Relaxed structures: P63mc AlN(10-10) on R-3m RbLaO2(0001)

6 cells of AlN(10-10) on 8 of RbLaO2(0001), with [1-210] along [1-100]; the film is strained by +3.9% and −0.2% in the plane and −1.2% along its normal. The learned potential PET-MAD placed the film on the substrate, for up to three pairs of terminations. DFT then relaxed up to 6 Å on each side of the interface, with the rest of the substrate held and the rest of the film rigid, and the same atoms of each slab alone.

The interface (84 Al, 24 La, 84 N, 48 O and 24 Rb atoms), relaxed in r2SCAN+rVV10:
264
Lattice="-5.5835 -3.2237 0 7.4447 -12.8946 0 0 0 51.84" pbc="T T F"
Rb 3.526 -13.009 6.687
Rb 1.665 -9.785 6.687
Rb -0.196 -6.561 6.687
Rb -2.057 -3.338 6.687
O 3.605 -10.812 8.455
O 1.744 -7.588 8.455
O -0.117 -4.365 8.455
O -1.979 -1.141 8.455
O 1.913 -13.938 8.647
O 0.052 -10.715 8.647
O -1.809 -7.491 8.647
O -3.67 -4.267 8.647
La 5.581 -11.818 9.581
La 3.72 -8.594 9.581
La 1.859 -5.37 9.581
La -0.002 -2.147 9.581
La 3.703 -15.052 9.814
La 1.842 -11.828 9.814
La -0.02 -8.604 9.814
La -1.881 -5.38 9.814
O 5.517 -9.71 10.873
O 3.656 -6.487 10.873
O 1.795 -3.263 10.873
O -0.067 -0.039 10.873
O 3.762 -12.87 10.956
O 1.901 -9.647 10.956
O 0.04 -6.423 10.956
O -1.822 -3.199 10.956
Rb 1.861 -13.969 12.927
Rb 0 -10.745 12.927
Rb 3.722 -10.745 12.927
Rb -1.861 -7.522 12.927
Rb 1.861 -7.522 12.927
Rb -3.722 -4.298 12.927
Rb 0 -4.298 12.927
Rb -1.861 -1.075 12.927
O 1.861 -11.82 14.981
O 5.583 -11.82 14.981
O 0 -8.596 14.981
O 3.722 -8.596 14.981
O -1.861 -5.373 14.981
O 1.861 -5.373 14.981
O -3.722 -2.149 14.981
O 0 -2.149 14.981
La 3.722 -12.895 16.172
La 1.861 -9.671 16.172
La 5.584 -9.671 16.172
La 0 -6.447 16.172
La 3.722 -6.447 16.172
La -1.861 -3.224 16.172
La 1.861 -3.224 16.172
La 0 0 16.172
O 1.861 -13.969 17.364
O 0 -10.745 17.364
O 3.722 -10.745 17.364
O -1.861 -7.522 17.364
O 1.861 -7.522 17.364
O -3.722 -4.298 17.364
O 0 -4.298 17.364
O -1.861 -1.075 17.364
Rb 1.861 -11.82 19.417
Rb 5.583 -11.82 19.417
Rb 0 -8.596 19.417
Rb 3.722 -8.596 19.417
Rb -1.861 -5.373 19.417
Rb 1.861 -5.373 19.417
Rb -3.722 -2.149 19.417
Rb 0 -2.149 19.417
O 3.651 -12.925 21.439
O 1.798 -9.709 21.44
O -0.054 -6.485 21.406
O -1.922 -3.255 21.404
O 1.925 -16.079 21.512
O 0.057 -12.854 21.541
O -1.798 -9.632 21.516
O -3.653 -6.413 21.487
La 5.582 -13.963 22.53
La 1.868 -7.523 22.529
La 0.011 -4.29 22.483
La 3.72 -10.743 22.575
La 1.839 -13.98 22.804
La -0.019 -10.756 22.81
La -1.876 -7.532 22.769
La -3.74 -4.304 22.769
O 5.516 -11.872 23.713
O 3.639 -8.627 23.731
O 1.775 -5.404 23.725
O -0.07 -2.204 23.703
O 0.101 -8.49 23.925
O -1.728 -5.305 23.889
O -3.59 -2.116 23.921
O 1.964 -11.745 23.973
Rb 3.908 -12.863 25.639
Rb 0.138 -6.277 25.569
Rb -1.631 -3.203 25.568
Rb 1.972 -9.476 25.66
N 2.482 -13.729 28.571
N 5.259 -12.125 28.571
N 0.002 -9.433 28.567
N 2.779 -7.83 28.564
N -2.485 -5.129 28.562
N 0.295 -3.525 28.559
Al 1.585 -12.203 28.709
Al 4.388 -10.587 28.729
Al -0.893 -7.91 28.719
Al 1.909 -6.293 28.732
Al -3.381 -3.605 28.724
Al -0.576 -1.988 28.739
Al 1.365 -15.032 29.264
Al 4.154 -13.421 29.295
N -0.16 -12.391 29.318
N 2.629 -10.78 29.31
Al -1.115 -10.737 29.259
Al 1.673 -9.123 29.293
N -2.642 -8.092 29.317
N 0.149 -6.481 29.312
Al -3.599 -6.437 29.254
Al -0.81 -4.824 29.28
N -5.126 -3.791 29.325
N -2.334 -2.182 29.317
N -1.389 -10.267 31.148
N -3.87 -5.969 31.147
N 1.093 -14.564 31.152
N 3.884 -12.952 31.163
Al 0.147 -12.923 31.163
Al 2.936 -11.313 31.163
N 1.403 -8.653 31.161
Al -2.335 -8.625 31.163
Al 0.454 -7.013 31.164
N -1.077 -4.357 31.157
Al -4.816 -4.328 31.166
Al -2.026 -2.718 31.166
Al 2.769 -14.249 31.983
Al 5.565 -12.635 31.983
N 1.247 -11.607 31.974
Al 0.287 -9.951 31.982
N 4.039 -9.996 31.972
Al 3.084 -8.337 31.982
N -1.235 -7.309 31.974
Al -2.194 -5.652 31.981
N 1.558 -5.698 31.973
Al 0.602 -4.039 31.981
N -3.716 -3.011 31.975
N -0.924 -1.4 31.974
N 2.489 -13.762 33.796
N 5.281 -12.15 33.796
Al 1.537 -12.111 33.782
Al 4.329 -10.499 33.782
N 0.008 -9.464 33.796
N 2.8 -7.852 33.796
Al -0.945 -7.812 33.782
Al 1.847 -6.201 33.782
N -2.474 -5.166 33.796
N 0.318 -3.554 33.796
Al -3.426 -3.514 33.782
Al -0.635 -1.902 33.782
Al 1.381 -15.066 34.649
Al 4.173 -13.454 34.649
N -0.147 -12.418 34.634
Al -1.101 -10.768 34.649
N 2.645 -10.806 34.634
Al 1.691 -9.156 34.649
N -2.628 -8.12 34.634
Al -3.582 -6.469 34.649
N 0.164 -6.508 34.634
Al -0.79 -4.857 34.649
N -5.11 -3.822 34.634
N -2.318 -2.21 34.634
Al 0.141 -12.916 36.436
Al 2.933 -11.305 36.436
Al -2.341 -8.618 36.436
Al 0.451 -7.006 36.436
Al -4.822 -4.32 36.436
Al -2.031 -2.708 36.436
N 1.093 -14.568 36.45
N 3.885 -12.956 36.45
N -1.388 -10.27 36.45
N 1.404 -8.658 36.45
N -3.87 -5.972 36.45
N -1.078 -4.36 36.45
Al 2.777 -14.26 37.303
Al 5.569 -12.648 37.303
N 1.249 -11.612 37.288
Al 0.295 -9.962 37.303
N 4.041 -10.001 37.288
Al 3.087 -8.35 37.303
N -1.232 -7.314 37.288
Al -2.186 -5.663 37.303
N 1.56 -5.702 37.288
Al 0.605 -4.052 37.303
N -3.714 -3.016 37.288
N -0.922 -1.404 37.288
N 2.489 -13.762 39.105
N 5.281 -12.15 39.105
Al 1.537 -12.111 39.09
Al 4.329 -10.499 39.09
N 0.008 -9.464 39.105
N 2.8 -7.852 39.105
Al -0.945 -7.812 39.09
Al 1.847 -6.201 39.09
N -2.474 -5.166 39.105
N 0.318 -3.554 39.105
Al -3.426 -3.514 39.09
Al -0.635 -1.902 39.09
N -0.147 -12.418 39.942
N 2.645 -10.806 39.942
N -2.628 -8.12 39.942
N 0.164 -6.508 39.942
N -5.11 -3.822 39.942
N -2.318 -2.21 39.942
Al 1.381 -15.066 39.957
Al 4.173 -13.454 39.957
Al -1.101 -10.768 39.957
Al 1.691 -9.156 39.957
Al -3.582 -6.469 39.957
Al -0.79 -4.857 39.957
N 1.088 -14.561 41.765
Al 0.132 -12.902 41.751
N 3.88 -12.949 41.765
Al 2.924 -11.291 41.751
N -1.394 -10.263 41.765
N 1.398 -8.651 41.765
Al -2.349 -8.604 41.751
Al 0.443 -6.992 41.751
N -3.875 -5.965 41.765
N -1.084 -4.353 41.765
Al -4.831 -4.306 41.751
Al -2.039 -2.694 41.751
Al 2.78 -14.268 42.566
Al 5.572 -12.656 42.566
N 1.247 -11.609 42.582
Al 0.299 -9.97 42.566
N 4.039 -9.998 42.582
Al 3.091 -8.358 42.566
N -1.234 -7.311 42.582
Al -2.183 -5.671 42.566
N 1.558 -5.699 42.582
Al 0.609 -4.06 42.566
N -3.716 -3.013 42.582
N -0.924 -1.401 42.582
N 2.473 -13.736 44.426
N 5.265 -12.124 44.426
N -0.008 -9.437 44.426
N 2.784 -7.826 44.426
N -2.49 -5.139 44.426
N 0.302 -3.527 44.426
Al 1.518 -12.08 44.464
Al 4.31 -10.468 44.464
Al -0.963 -7.781 44.464
Al 1.829 -6.17 44.464
Al -3.445 -3.483 44.464
Al -0.653 -1.871 44.464
Al 1.435 -15.162 44.999
Al 4.227 -13.55 44.999
Al -1.047 -10.864 44.999
Al 1.745 -9.252 44.999
Al -3.528 -6.565 44.999
Al -0.737 -4.954 44.999
N -0.165 -12.39 45.167
N 2.627 -10.778 45.167
N -2.646 -8.092 45.167
N 0.145 -6.48 45.167
N -5.128 -3.793 45.167
N -2.336 -2.182 45.167

The strained slab of P63mc AlN(10-10) alone (84 Al and 84 N atoms), relaxed in r2SCAN+rVV10:
168
Lattice="-5.5835 -3.2237 0 7.4447 -12.8946 0 0 0 30.24" pbc="T T F"
N 2.459 -13.72 6.82
N 5.251 -12.108 6.82
N -0.023 -9.421 6.82
N 2.769 -7.81 6.82
N -2.504 -5.123 6.82
N 0.287 -3.511 6.82
Al 1.578 -12.194 6.989
Al 4.37 -10.582 6.989
Al -0.904 -7.896 6.989
Al 1.888 -6.284 6.989
Al -3.385 -3.597 6.989
Al -0.594 -1.986 6.989
Al 1.349 -15.021 7.52
Al 4.14 -13.409 7.52
Al -1.133 -10.723 7.52
Al 1.659 -9.111 7.52
Al -3.615 -6.424 7.52
Al -0.823 -4.813 7.52
N -0.177 -12.378 7.569
N 2.615 -10.766 7.569
N -2.659 -8.08 7.569
N 0.133 -6.468 7.569
N -5.14 -3.782 7.569
N -2.349 -2.17 7.569
N 1.078 -14.552 9.405
Al 0.131 -12.912 9.417
N 3.87 -12.94 9.405
Al 2.923 -11.3 9.417
N -1.404 -10.254 9.405
Al -2.35 -8.614 9.417
N 1.388 -8.642 9.405
Al 0.441 -7.002 9.417
N -3.885 -5.956 9.405
Al -4.832 -4.316 9.417
N -1.093 -4.344 9.405
Al -2.04 -2.704 9.417
Al 2.756 -14.234 10.231
Al 5.548 -12.623 10.231
N 1.231 -11.594 10.224
N 4.023 -9.982 10.224
Al 0.274 -9.936 10.231
Al 3.066 -8.325 10.231
N -1.25 -7.296 10.224
N 1.542 -5.684 10.224
Al -2.207 -5.638 10.231
Al 0.584 -4.026 10.231
N -3.732 -2.998 10.224
N -0.94 -1.386 10.224
N 2.475 -13.749 12.047
Al 1.523 -12.098 12.032
N 5.267 -12.137 12.047
Al 4.315 -10.486 12.032
N -0.006 -9.451 12.047
Al -0.959 -7.799 12.032
N 2.786 -7.839 12.047
Al 1.833 -6.188 12.032
N -2.488 -5.153 12.047
Al -3.44 -3.501 12.032
N 0.304 -3.541 12.047
Al -0.648 -1.889 12.032
Al 1.367 -15.053 12.9
Al 4.159 -13.441 12.9
N -0.16 -12.405 12.885
Al -1.115 -10.754 12.9
N 2.631 -10.793 12.885
Al 1.677 -9.143 12.9
N -2.642 -8.107 12.885
Al -3.596 -6.456 12.9
N 0.15 -6.495 12.885
Al -0.804 -4.844 12.9
N -5.124 -3.809 12.885
N -2.332 -2.197 12.885
N 1.079 -14.555 14.701
Al 0.127 -12.903 14.686
N 3.871 -12.943 14.701
Al 2.919 -11.292 14.686
N -1.402 -10.257 14.701
Al -2.355 -8.605 14.686
N 1.39 -8.645 14.701
Al 0.437 -6.993 14.686
N -3.884 -5.959 14.701
Al -4.836 -4.307 14.686
N -1.092 -4.347 14.701
Al -2.044 -2.695 14.686
N 1.236 -11.599 15.539
N 4.027 -9.987 15.539
N -1.246 -7.301 15.539
N 1.546 -5.689 15.539
N -3.728 -3.003 15.539
N -0.936 -1.391 15.539
Al 2.763 -14.247 15.554
Al 5.555 -12.635 15.554
Al 0.281 -9.949 15.554
Al 3.073 -8.337 15.554
Al -2.2 -5.65 15.554
Al 0.591 -4.038 15.554
Al 1.523 -12.098 17.34
Al 4.315 -10.486 17.34
Al -0.959 -7.799 17.34
Al 1.833 -6.188 17.34
Al -3.44 -3.501 17.34
Al -0.648 -1.889 17.34
N 2.475 -13.749 17.355
N 5.267 -12.137 17.355
N -0.006 -9.451 17.355
N 2.786 -7.839 17.355
N -2.488 -5.153 17.355
N 0.304 -3.541 17.355
Al 1.367 -15.053 18.208
Al 4.159 -13.441 18.208
N -0.16 -12.405 18.193
Al -1.115 -10.754 18.208
N 2.631 -10.793 18.193
Al 1.677 -9.143 18.208
N -2.642 -8.107 18.193
Al -3.596 -6.456 18.208
N 0.15 -6.495 18.193
Al -0.804 -4.844 18.208
N -5.124 -3.809 18.193
N -2.332 -2.197 18.193
N 1.074 -14.548 20.015
Al 0.119 -12.889 20.001
N 3.866 -12.936 20.015
Al 2.91 -11.277 20.001
N -1.408 -10.25 20.015
Al -2.363 -8.591 20.001
N 1.384 -8.638 20.015
Al 0.429 -6.979 20.001
N -3.889 -5.952 20.015
Al -4.845 -4.293 20.001
N -1.098 -4.34 20.015
Al -2.053 -2.681 20.001
Al 2.767 -14.255 20.816
Al 5.558 -12.643 20.816
N 1.234 -11.596 20.833
Al 0.285 -9.957 20.816
N 4.025 -9.985 20.833
Al 3.077 -8.345 20.816
N -1.248 -7.298 20.833
Al -2.196 -5.658 20.816
N 1.544 -5.686 20.833
Al 0.595 -4.047 20.816
N -3.73 -3 20.833
N -0.938 -1.388 20.833
N 2.459 -13.723 22.677
Al 1.504 -12.067 22.714
N 5.251 -12.111 22.677
Al 4.296 -10.455 22.714
N -0.022 -9.424 22.677
Al -0.977 -7.768 22.714
N 2.77 -7.813 22.677
Al 1.815 -6.157 22.714
N -2.504 -5.126 22.677
Al -3.459 -3.47 22.714
N 0.288 -3.514 22.677
Al -0.667 -1.858 22.714
Al 1.421 -15.149 23.25
Al 4.213 -13.537 23.25
Al -1.061 -10.851 23.25
Al 1.731 -9.239 23.25
Al -3.542 -6.552 23.25
Al -0.75 -4.94 23.25
N -0.179 -12.377 23.417
N 2.613 -10.765 23.417
N -2.66 -8.079 23.417
N 0.131 -6.467 23.417
N -5.142 -3.78 23.417
N -2.35 -2.169 23.417
